Relaxed structures: amorphous Al0.8Ga0.2O1.09N0.27 on GaN

The learned potential PET-MAD made the insulator by melting and quenching. DFT then relaxed each cell, the stacks only partly.

A periodic stack with two interfaces, and hydrogen caps where the channel is cut (Al48Ga132H18N138O72), relaxed in r2SCAN:
408
Lattice="9.5674 5.5237 0 -9.5674 5.5237 0 0 0 47.8332" pbc="T T T"
Ga -4.788 2.827 0.01
Ga 3.218 5.551 0.028
Ga 0.026 0.058 0.06
Ga 1.655 2.796 0.062
Ga -1.615 8.329 0.142
Ga -3.118 5.513 0.16
N -3.15 1.891 0.536
N 0.01 1.917 0.607
N -4.768 4.638 0.643
N 4.835 4.59 0.563
N 3.17 7.415 0.615
N -7.975 4.605 0.655
N -1.52 4.578 0.671
N 1.652 4.642 0.69
N 7.979 4.667 0.662
N -0.027 7.347 0.654
N -6.345 7.352 0.684
N -3.191 7.374 0.714
Ga -3.173 1.854 2.535
Ga -0.007 1.863 2.566
Ga -7.97 4.603 2.587
Ga -4.791 4.609 2.593
Ga -1.574 4.587 2.594
Ga 1.6 4.61 2.609
Ga 4.795 4.596 2.558
Ga 7.97 4.62 2.606
Ga -6.371 7.359 2.599
Ga -3.198 7.369 2.631
Ga 0.002 7.356 2.597
Ga 3.182 7.375 2.578
N 0 0 3.237
N -4.784 2.762 3.237
N -1.595 2.762 3.237
N 1.595 2.762 3.237
N 4.784 2.762 3.237
N -6.378 5.524 3.237
N -3.189 5.524 3.237
N 0 5.524 3.237
N 3.189 5.524 3.237
N 6.378 5.524 3.237
N -1.595 8.286 3.237
N 1.595 8.286 3.237
Ga 0 0 5.194
Ga -4.784 2.762 5.194
Ga -1.595 2.762 5.194
Ga 1.595 2.762 5.194
Ga 4.784 2.762 5.194
Ga -6.378 5.524 5.194
Ga -3.189 5.524 5.194
Ga 0 5.524 5.194
Ga 3.189 5.524 5.194
Ga 6.378 5.524 5.194
Ga -1.595 8.286 5.194
Ga 1.595 8.286 5.194
N -3.189 1.841 5.835
N 0 1.841 5.835
N 3.189 1.841 5.835
N -7.973 4.603 5.835
N -4.784 4.603 5.835
N -1.595 4.603 5.835
N 1.595 4.603 5.835
N 4.784 4.603 5.835
N 7.973 4.603 5.835
N -3.189 7.365 5.835
N 0 7.365 5.835
N 3.189 7.365 5.835
Ga -3.189 1.841 7.792
Ga 0 1.841 7.792
Ga 3.189 1.841 7.792
Ga -7.973 4.603 7.792
Ga -4.784 4.603 7.792
Ga -1.595 4.603 7.792
Ga 1.595 4.603 7.792
Ga 4.784 4.603 7.792
Ga 7.973 4.603 7.792
Ga -3.189 7.365 7.792
Ga 0 7.365 7.792
Ga 3.189 7.365 7.792
N 0 0 8.432
N -4.784 2.762 8.432
N -1.595 2.762 8.432
N 1.595 2.762 8.432
N 4.784 2.762 8.432
N -6.378 5.524 8.432
N -3.189 5.524 8.432
N 0 5.524 8.432
N 3.189 5.524 8.432
N 6.378 5.524 8.432
N -1.595 8.286 8.432
N 1.595 8.286 8.432
Ga 0 0 10.389
Ga -4.784 2.762 10.389
Ga -1.595 2.762 10.389
Ga 1.595 2.762 10.389
Ga 4.784 2.762 10.389
Ga -6.378 5.524 10.389
Ga -3.189 5.524 10.389
Ga 0 5.524 10.389
Ga 3.189 5.524 10.389
Ga 6.378 5.524 10.389
Ga -1.595 8.286 10.389
Ga 1.595 8.286 10.389
N -3.189 1.841 11.029
N 0 1.841 11.029
N 3.189 1.841 11.029
N -7.973 4.603 11.029
N -4.784 4.603 11.029
N -1.595 4.603 11.029
N 1.595 4.603 11.029
N 4.784 4.603 11.029
N 7.973 4.603 11.029
N -3.189 7.365 11.029
N 0 7.365 11.029
N 3.189 7.365 11.029
H -3.189 1.841 12.049
H 0 1.841 12.049
H 3.189 1.841 12.049
H -7.973 4.603 12.049
H -1.595 4.603 12.049
H 4.784 4.603 12.049
H -3.189 7.365 12.049
H 0 7.365 12.049
H 3.189 7.365 12.049
H -3.189 1.841 16.009
H 0 1.841 16.009
H 3.189 1.841 16.009
H -7.973 4.603 16.009
H -1.595 4.603 16.009
H 4.784 4.603 16.009
H -3.189 7.365 16.009
H 0 7.365 16.009
H 3.189 7.365 16.009
N -3.189 1.841 17.029
N 0 1.841 17.029
N 3.189 1.841 17.029
N -7.973 4.603 17.029
N -4.784 4.603 17.029
N -1.595 4.603 17.029
N 1.595 4.603 17.029
N 4.784 4.603 17.029
N 7.973 4.603 17.029
N -3.189 7.365 17.029
N 0 7.365 17.029
N 3.189 7.365 17.029
Ga 0 0 17.669
Ga -4.784 2.762 17.669
Ga -1.595 2.762 17.669
Ga 1.595 2.762 17.669
Ga 4.784 2.762 17.669
Ga -6.378 5.524 17.669
Ga -3.189 5.524 17.669
Ga 0 5.524 17.669
Ga 3.189 5.524 17.669
Ga 6.378 5.524 17.669
Ga -1.595 8.286 17.669
Ga 1.595 8.286 17.669
N 0 0 19.626
N -4.784 2.762 19.626
N -1.595 2.762 19.626
N 1.595 2.762 19.626
N 4.784 2.762 19.626
N -6.378 5.524 19.626
N -3.189 5.524 19.626
N 0 5.524 19.626
N 3.189 5.524 19.626
N 6.378 5.524 19.626
N -1.595 8.286 19.626
N 1.595 8.286 19.626
Ga -3.189 1.841 20.266
Ga 0 1.841 20.266
Ga 3.189 1.841 20.266
Ga -7.973 4.603 20.266
Ga -4.784 4.603 20.266
Ga -1.595 4.603 20.266
Ga 1.595 4.603 20.266
Ga 4.784 4.603 20.266
Ga 7.973 4.603 20.266
Ga -3.189 7.365 20.266
Ga 0 7.365 20.266
Ga 3.189 7.365 20.266
N -3.189 1.841 22.223
N 0 1.841 22.223
N 3.189 1.841 22.223
N -7.973 4.603 22.223
N -4.784 4.603 22.223
N -1.595 4.603 22.223
N 1.595 4.603 22.223
N 4.784 4.603 22.223
N 7.973 4.603 22.223
N -3.189 7.365 22.223
N 0 7.365 22.223
N 3.189 7.365 22.223
Ga 0 0 22.863
Ga -4.784 2.762 22.863
Ga -1.595 2.762 22.863
Ga 1.595 2.762 22.863
Ga 4.784 2.762 22.863
Ga -6.378 5.524 22.863
Ga -3.189 5.524 22.863
Ga 0 5.524 22.863
Ga 3.189 5.524 22.863
Ga 6.378 5.524 22.863
Ga -1.595 8.286 22.863
Ga 1.595 8.286 22.863
N 0 0 24.82
N -4.784 2.762 24.82
N -1.595 2.762 24.82
N 1.595 2.762 24.82
N 4.784 2.762 24.82
N -6.378 5.524 24.82
N -3.189 5.524 24.82
N 0 5.524 24.82
N 3.189 5.524 24.82
N 6.378 5.524 24.82
N -1.595 8.286 24.82
N 1.595 8.286 24.82
Ga 3.176 1.838 25.435
Ga -4.799 4.593 25.44
Ga 4.764 4.604 25.389
Ga -3.177 7.361 25.45
Ga -1.581 10.117 25.428
Ga 0.004 1.845 25.48
Ga -3.196 1.864 25.483
Ga -1.583 4.611 25.48
Ga 1.603 4.594 25.487
Ga 0.007 7.369 25.494
Ga 3.173 7.361 25.523
Ga 1.583 10.112 25.473
N 4.734 4.59 27.285
N -1.591 10.095 27.35
N -0.011 1.855 27.437
N -4.857 4.56 27.365
N 1.62 4.56 27.444
N -6.399 7.339 27.36
N -3.172 7.326 27.415
N 1.54 10.091 27.418
N -3.217 1.879 27.503
N -1.574 4.632 27.462
N 3.129 7.327 27.511
N -0.01 7.359 27.456
Ga 6.338 5.489 27.823
Ga -4.785 8.278 27.884
Ga -6.436 5.503 27.951
Ga -3.264 5.473 27.988
Ga 1.623 2.728 28.148
Ga -1.582 2.793 28.077
Ga 0.077 5.523 28.085
Ga 3.216 5.465 28.108
Ga 9.525 5.523 28.055
Ga -1.607 8.271 28.067
Ga 1.536 8.288 28.249
Ga 4.696 8.288 28.164
O 6.286 4.907 29.532
O -3.536 4.893 29.716
O -4.866 8.221 29.691
O -6.624 5.575 29.835
O 0.563 5.759 29.903
O -1.297 3.032 29.987
O 3.478 5.164 29.986
N 9.372 5.609 29.979
O -1.41 8.39 29.995
O 4.301 8.388 29.998
N 1.706 2.659 30.087
N 1.348 8.469 30.197
Al 7.789 4.611 30.432
Al -6.154 7.357 30.596
Al 0.037 1.913 30.654
Al 4.972 4.275 30.687
Al -8.133 4.806 30.661
Al -2.234 4.359 30.782
Al -0.161 7.228 30.794
Al -4.914 4.507 30.946
Ga 1.847 4.588 30.885
Al 2.904 7.903 31.079
O -1.581 5.873 31.337
O -5.104 6.213 31.652
O 4.089 3.228 31.949
N 6.593 4.976 31.894
O -6.242 3.825 32.047
O -3.452 3.915 32.001
O 2.411 6.513 32.059
O -0.598 1.541 32.234
O -8.031 5.574 32.269
O 1.166 4.007 32.437
O -0.257 7.391 32.687
Al 7.464 6.443 32.785
Al -4.908 7.409 32.927
Al -1.772 6.404 32.992
Ga 6.824 3.965 33.449
Al -6.608 4.951 33.461
Ga 1.313 6.72 33.525
Al 0.363 0.5 33.613
N -3.124 7.623 33.6
Al -3.405 3.771 33.767
O 8.28 5.183 33.904
N -2.611 2.117 34.122
Al 1.215 3.719 34.133
O -5.999 6.638 34.068
O -2.143 5.072 34.181
O -5.1 4.022 34.384
O 0.527 5.351 34.585
O 5.501 4.603 34.695
O 2.043 7.909 34.685
N 0.466 2.08 34.765
N -7.963 5.167 34.797
O 2.731 3.442 35.069
Ga 6.141 6.274 35.151
Al 2.234 1.469 35.316
Ga -3.358 7.367 35.472
Al 3.584 8.396 35.454
Al -1.228 2.209 35.574
Al -0.885 5.308 35.7
Al 4.205 3.975 35.875
O 4.823 7.311 35.944
Ga 1.163 9.352 35.976
O -1.896 6.706 36.256
O -1.101 3.724 36.513
N 7.311 6.457 36.712
N -4.582 7.939 36.651
O -0.428 8.918 36.859
O 2.686 8.858 36.906
O -6.989 6.755 37.052
O 0.095 5.848 37.237
N 4.523 5.034 37.349
Al 5.51 6.734 37.508
Ga 8.263 5.084 37.647
Al -0.816 7.31 37.59
Al -5.366 6.539 37.772
Al -0.235 4.293 38.1
Ga 1.137 1.546 38.221
Al 5.17 3.535 38.327
O -5.211 4.946 38.332
N 1.203 3.283 38.586
O 6.906 4.109 38.619
N -9.322 5.549 38.583
Ga 3.521 8.916 38.624
Al 3.62 5.829 38.781
N 4.516 7.382 38.87
O -4.775 7.46 39.161
O -1.289 7.439 39.314
O -1.222 4.643 39.426
O 1.971 5.859 39.406
O 3.921 4.307 39.737
O 1.726 8.706 39.703
Al 2.051 4.112 39.929
Al -2.011 8.889 40.1
Al 0.749 10.142 40.075
Al -1.395 5.961 40.467
Al 1.604 7.124 40.583
Al -4.505 6.997 40.92
O -0.799 9.794 40.933
O -3.375 8.522 41.052
Al 4.835 4.093 41.332
O -2.966 5.972 41.278
O 0.143 6.346 41.396
O -5.399 5.534 41.542
O 1.638 4.043 41.608
O -8.3 5.41 41.59
O 5.422 5.627 41.61
O 3.869 2.658 41.708
O 2.958 7.279 41.675
O -3.873 3.104 41.847
Al 4.839 7.179 41.983
Al -3.88 4.74 42.268
Al -0.361 10.725 42.479
Al -6.805 5.331 42.587
Al 0.544 5.056 42.739
Al 2.506 2.953 42.856
N -1.164 1.109 43.324
O -1.131 4.531 43.366
Al 2.648 7.496 43.429
O -7.029 6.804 43.577
O 4.338 6.973 43.728
O 1.616 6.075 43.798
N 2.704 9.361 43.755
O 1.006 3.537 43.864
Ga -0.729 2.742 43.97
O -4.174 5.117 43.976
N -0.34 9.655 43.975
O 3.438 3.658 44.176
O -1.537 6.838 44.403
Al -5.402 4.3 44.933
Ga 8.116 5.564 44.859
Al -0.547 8.184 45.016
Al 2.078 4.597 45.087
Al -1.315 5.076 45.131
Ga 1.399 10.137 45.104
Al 3.254 1.928 45.181
Al 4.788 6.601 45.34
Al -3.005 7.159 45.428
O -1.42 3.241 45.729
O 6.377 5.83 45.831
N -6.516 5.538 45.894
O -4.626 7.687 45.941
O 0.305 5.306 45.988
O 3.355 5.708 46.01
O 4.663 8.337 45.962
O 0.974 8.436 46.01
O -0.013 0.201 46.073
O 2.171 3.018 46.168
O -2.697 5.618 46.212
O -1.946 8.473 46.159
Ga -1.533 2.837 47.605
Ga -6.391 5.538 47.771
Ga 0.065 5.503 47.821
Ga 6.42 5.554 47.757
Ga -4.771 8.23 47.804
Ga 1.52 8.298 47.808

A periodic stack with two interfaces, and hydrogen caps where the channel is cut (Al48Ga132H18N138O72), relaxed in r2SCAN:
408
Lattice="9.5674 5.5237 0 -9.5674 5.5237 0 0 0 47.5521" pbc="T T T"
Ga -4.737 2.75 -0.003
Ga -6.398 5.501 0.003
Ga -3.179 5.497 0.026
Ga 4.73 2.741 0.129
Ga 1.643 8.247 0.145
N 0.003 1.792 0.627
N -4.794 4.588 0.649
N 1.582 4.574 0.556
N 0.02 7.317 0.642
N 6.4 7.296 0.572
N -3.195 7.351 0.648
N -1.574 10.072 0.628
N 3.137 1.821 0.655
N -1.653 4.503 0.683
N 4.794 4.571 0.668
N 3.254 7.342 0.673
N 1.593 10.105 0.68
Ga 0.001 1.836 2.588
Ga 3.175 1.837 2.61
Ga -7.975 4.608 2.613
Ga -4.787 4.602 2.595
Ga -1.605 4.588 2.611
Ga 1.594 4.6 2.553
Ga 4.785 4.607 2.609
Ga -3.185 7.365 2.605
Ga -0.002 7.359 2.599
Ga 3.205 7.361 2.609
Ga 6.383 7.358 2.572
Ga -1.589 10.12 2.582
N 0 0 3.237
N -4.784 2.762 3.237
N -1.595 2.762 3.237
N 1.595 2.762 3.237
N 4.784 2.762 3.237
N -6.378 5.524 3.237
N -3.189 5.524 3.237
N 0 5.524 3.237
N 3.189 5.524 3.237
N 6.378 5.524 3.237
N -1.595 8.286 3.237
N 1.595 8.286 3.237
Ga 0 0 5.194
Ga -4.784 2.762 5.194
Ga -1.595 2.762 5.194
Ga 1.595 2.762 5.194
Ga 4.784 2.762 5.194
Ga -6.378 5.524 5.194
Ga -3.189 5.524 5.194
Ga 0 5.524 5.194
Ga 3.189 5.524 5.194
Ga 6.378 5.524 5.194
Ga -1.595 8.286 5.194
Ga 1.595 8.286 5.194
N -3.189 1.841 5.834
N 0 1.841 5.834
N 3.189 1.841 5.834
N -7.973 4.603 5.834
N -4.784 4.603 5.834
N -1.595 4.603 5.834
N 1.595 4.603 5.834
N 4.784 4.603 5.834
N 7.973 4.603 5.834
N -3.189 7.365 5.834
N 0 7.365 5.834
N 3.189 7.365 5.834
Ga -3.189 1.841 7.791
Ga 0 1.841 7.791
Ga 3.189 1.841 7.791
Ga -7.973 4.603 7.791
Ga -4.784 4.603 7.791
Ga -1.595 4.603 7.791
Ga 1.595 4.603 7.791
Ga 4.784 4.603 7.791
Ga 7.973 4.603 7.791
Ga -3.189 7.365 7.791
Ga 0 7.365 7.791
Ga 3.189 7.365 7.791
N 0 0 8.432
N -4.784 2.762 8.432
N -1.595 2.762 8.432
N 1.595 2.762 8.432
N 4.784 2.762 8.432
N -6.378 5.524 8.432
N -3.189 5.524 8.432
N 0 5.524 8.432
N 3.189 5.524 8.432
N 6.378 5.524 8.432
N -1.595 8.286 8.432
N 1.595 8.286 8.432
Ga 0 0 10.389
Ga -4.784 2.762 10.389
Ga -1.595 2.762 10.389
Ga 1.595 2.762 10.389
Ga 4.784 2.762 10.389
Ga -6.378 5.524 10.389
Ga -3.189 5.524 10.389
Ga 0 5.524 10.389
Ga 3.189 5.524 10.389
Ga 6.378 5.524 10.389
Ga -1.595 8.286 10.389
Ga 1.595 8.286 10.389
N -3.189 1.841 11.029
N 0 1.841 11.029
N 3.189 1.841 11.029
N -7.973 4.603 11.029
N -4.784 4.603 11.029
N -1.595 4.603 11.029
N 1.595 4.603 11.029
N 4.784 4.603 11.029
N 7.973 4.603 11.029
N -3.189 7.365 11.029
N 0 7.365 11.029
N 3.189 7.365 11.029
H -3.189 1.841 12.049
H 0 1.841 12.049
H 3.189 1.841 12.049
H -7.973 4.603 12.049
H -1.595 4.603 12.049
H 4.784 4.603 12.049
H -3.189 7.365 12.049
H 0 7.365 12.049
H 3.189 7.365 12.049
H -3.189 1.841 16.009
H 0 1.841 16.009
H 3.189 1.841 16.009
H -7.973 4.603 16.009
H -1.595 4.603 16.009
H 4.784 4.603 16.009
H -3.189 7.365 16.009
H 0 7.365 16.009
H 3.189 7.365 16.009
N -3.189 1.841 17.029
N 0 1.841 17.029
N 3.189 1.841 17.029
N -7.973 4.603 17.029
N -4.784 4.603 17.029
N -1.595 4.603 17.029
N 1.595 4.603 17.029
N 4.784 4.603 17.029
N 7.973 4.603 17.029
N -3.189 7.365 17.029
N 0 7.365 17.029
N 3.189 7.365 17.029
Ga 0 0 17.669
Ga -4.784 2.762 17.669
Ga -1.595 2.762 17.669
Ga 1.595 2.762 17.669
Ga 4.784 2.762 17.669
Ga -6.378 5.524 17.669
Ga -3.189 5.524 17.669
Ga 0 5.524 17.669
Ga 3.189 5.524 17.669
Ga 6.378 5.524 17.669
Ga -1.595 8.286 17.669
Ga 1.595 8.286 17.669
N 0 0 19.626
N -4.784 2.762 19.626
N -1.595 2.762 19.626
N 1.595 2.762 19.626
N 4.784 2.762 19.626
N -6.378 5.524 19.626
N -3.189 5.524 19.626
N 0 5.524 19.626
N 3.189 5.524 19.626
N 6.378 5.524 19.626
N -1.595 8.286 19.626
N 1.595 8.286 19.626
Ga -3.189 1.841 20.266
Ga 0 1.841 20.266
Ga 3.189 1.841 20.266
Ga -7.973 4.603 20.266
Ga -4.784 4.603 20.266
Ga -1.595 4.603 20.266
Ga 1.595 4.603 20.266
Ga 4.784 4.603 20.266
Ga 7.973 4.603 20.266
Ga -3.189 7.365 20.266
Ga 0 7.365 20.266
Ga 3.189 7.365 20.266
N -3.189 1.841 22.223
N 0 1.841 22.223
N 3.189 1.841 22.223
N -7.973 4.603 22.223
N -4.784 4.603 22.223
N -1.595 4.603 22.223
N 1.595 4.603 22.223
N 4.784 4.603 22.223
N 7.973 4.603 22.223
N -3.189 7.365 22.223
N 0 7.365 22.223
N 3.189 7.365 22.223
Ga 0 0 22.863
Ga -4.784 2.762 22.863
Ga -1.595 2.762 22.863
Ga 1.595 2.762 22.863
Ga 4.784 2.762 22.863
Ga -6.378 5.524 22.863
Ga -3.189 5.524 22.863
Ga 0 5.524 22.863
Ga 3.189 5.524 22.863
Ga 6.378 5.524 22.863
Ga -1.595 8.286 22.863
Ga 1.595 8.286 22.863
N 0 0 24.82
N -4.784 2.762 24.82
N -1.595 2.762 24.82
N 1.595 2.762 24.82
N 4.784 2.762 24.82
N -6.378 5.524 24.82
N -3.189 5.524 24.82
N 0 5.524 24.82
N 3.189 5.524 24.82
N 6.378 5.524 24.82
N -1.595 8.286 24.82
N 1.595 8.286 24.82
Ga 3.199 1.851 25.439
Ga -1.588 4.605 25.447
Ga -0.004 7.376 25.437
Ga -3.189 1.85 25.532
Ga 0.003 1.846 25.468
Ga -7.982 4.615 25.451
Ga -4.781 4.598 25.472
Ga 1.601 4.606 25.462
Ga 4.783 4.61 25.486
Ga 7.972 4.618 25.511
Ga -3.197 7.364 25.465
Ga 3.183 7.366 25.51
N -0.036 7.425 27.348
N 0.024 1.894 27.391
N 3.241 1.882 27.359
N -4.776 4.614 27.432
N -1.554 4.648 27.371
N 1.605 4.623 27.398
N 4.785 4.641 27.428
N -7.993 4.692 27.371
N -3.219 7.363 27.405
N -3.184 1.901 27.548
N 7.961 4.661 27.504
N 3.145 7.392 27.478
Ga -6.381 5.578 27.939
Ga 1.657 2.782 28.01
Ga -3.141 5.516 28.015
Ga 0.037 5.597 27.957
Ga -1.638 8.302 28.03
Ga 1.501 8.381 28.045
Ga 0 0.091 28.114
Ga -1.524 2.839 28.093
Ga 4.796 2.809 28.069
Ga 3.176 5.52 28.129
Ga -4.843 2.795 28.165
Ga 6.342 5.553 28.175
O 1.977 2.622 29.819
O -6.367 5.609 29.824
O 0.113 5.839 29.808
O -1.858 8.065 29.829
O 0.222 0.494 29.943
O 4.82 2.824 29.944
O -0.997 3.137 29.85
O -2.978 5.181 29.87
N 1.205 8.738 29.871
O 3.149 5.347 29.956
O 5.991 5.542 30.008
N 4.468 8.449 30.132
Al 0.436 2.298 30.734
Ga -4.704 4.778 30.654
Al -7.984 5.058 30.68
Al -1.128 4.815 30.788
Ga -0.267 7.753 30.806
Al 2.713 8.183 30.807
Al -6.167 7.463 30.929
Ga 1.646 5.271 31.044
Ga 5.575 7.093 31.008
Al -3.037 7.3 31.103
Al 4.986 4.298 31.175
O -4.628 6.401 31.549
N 0.428 4.004 31.733
O -1.54 6.399 31.678
O 1.787 1.097 31.76
O -7.045 4.086 31.932
N 2.013 6.949 31.982
O -3.13 8.899 32.01
O -2.912 2.536 32.05
O 3.596 3.371 32.1
O 4.789 5.826 32.196
O -0.236 9.036 32.34
O -0.472 1.83 33.088
Al -1.808 9.435 33.091
Ga 3.405 6.465 33.224
Ga 1.518 8.56 33.168
Al -2.296 1.723 33.447
Ga 1.208 0.913 33.518
Al 0.322 3.465 33.472
Al 3.297 3.541 33.883
N 7.257 5.479 34.03
O 3.685 8.026 34.095
O 2.468 5.181 34.21
N 1.818 2.51 34.334
O -8.165 4.794 34.466
O 0.772 7.594 34.608
O 4.752 3.583 34.772
N -0.321 4.533 34.775
O -1.813 8.647 34.808
Al 0.905 5.822 34.987
Al 6.277 4.217 35.112
N -2.888 2.471 35.168
Al -4.738 2.845 35.423
Ga -0.069 9.087 35.503
Al -1.455 3.579 35.823
Al 7.615 6.325 35.789
O -0.54 1.965 35.99
Al 1.181 2.272 36.04
Al -7.047 4.861 36.062
N -5.306 4.384 36.286
O -0.721 10.542 36.481
O 6.202 5.284 36.573
O 1.28 6.103 36.744
O 4.043 7.146 36.659
O 1.485 9.019 36.748
O -7.534 6.42 36.766
Al 2.345 7.511 37.072
Al 4.672 5.634 37.407
O 1.274 3.121 37.635
N -1.471 4.276 37.552
O 3.393 4.593 37.767
Al 1.715 4.82 37.932
Al -4.66 4.543 37.966
Al 9.156 5.553 38.094
O -1.675 1.333 38.347
Al -1.8 5.831 38.251
Al 2.009 1.785 38.538
O -3.539 5.905 38.485
Al -2.023 3.025 38.719
O -3.779 3.155 38.797
O 2.5 7.288 38.845
O -5.968 4.082 39.132
O -8.571 5.894 39.054
O 5.174 6.215 39.068
O -6.067 6.667 39.092
O -3.68 8.56 39.083
O -1.478 10.06 39.064
O -1.015 7.171 39.155
Al 6.84 5.806 39.324
O 0.797 5.236 39.447
Al -4.461 7.091 39.436
Al 4.234 7.856 39.411
Al -2.055 8.554 39.582
Al -7.257 4.978 39.895
Ga 0.955 7.282 39.891
O 1.62 2.612 40.365
O -1.208 3.061 40.388
Al 0.418 3.88 40.501
N 1.208 9.207 40.798
O 7.263 6.012 41.06
O -4.072 6.594 41.17
O 3.994 7.842 41.175
O -6.885 5.861 41.443
O -2.268 8.66 41.353
O 1.399 6.805 41.657
Al -1.512 1.958 41.822
Al 1.753 1.818 41.943
Al 2.395 8.281 42.098
O 0.434 4.192 42.223
Al 6.786 4.68 42.187
Al -2.729 7.192 42.218
Ga 0.327 10.27 42.227
Al -5.382 6.226 42.344
Al 4.912 7.12 42.518
Al 0.413 5.829 42.668
N 0.125 1.276 42.767
N -2.968 2.396 42.876
N 5.23 5.301 42.891
O -1.296 6.441 43.025
O 3.065 1.941 43.237
O -4.84 4.953 43.342
O -1.376 10.041 43.273
O 1.565 9.463 43.403
O 3.441 7.601 43.507
O -3.745 7.66 43.512
O 0.911 6.512 44.235
Ga -2.841 2.692 44.602
Ga 4.827 5.101 44.637
Al 0.065 1.515 44.73
Al -0.769 6.698 44.785
Al 2.494 6.992 44.828
Al 3.088 1.814 44.987
Al -4.838 4.796 45.015
Al -1.506 9.928 45.005
Al 1.67 9.962 45.067
Al -3.458 7.522 45.168
O -1.339 2.36 45.604
O 1.491 2.353 45.588
N -6.451 5.525 45.619
N -1.715 8.144 45.576
N 0.052 10.834 45.576
O -4.257 3.219 45.712
O 6.52 5.136 45.667
N 3.468 5.725 45.675
O 4.528 2.677 45.762
O -3.583 5.848 45.764
O -0.789 5.398 45.892
O 1.933 8.376 45.861
Ga -1.563 2.697 47.521
Ga 1.551 2.725 47.504
Ga 6.388 5.435 47.541
Ga -0.074 5.456 47.536
Ga 3.232 5.502 47.488
Ga -1.568 8.219 47.524
Ga 0.016 10.994 47.513
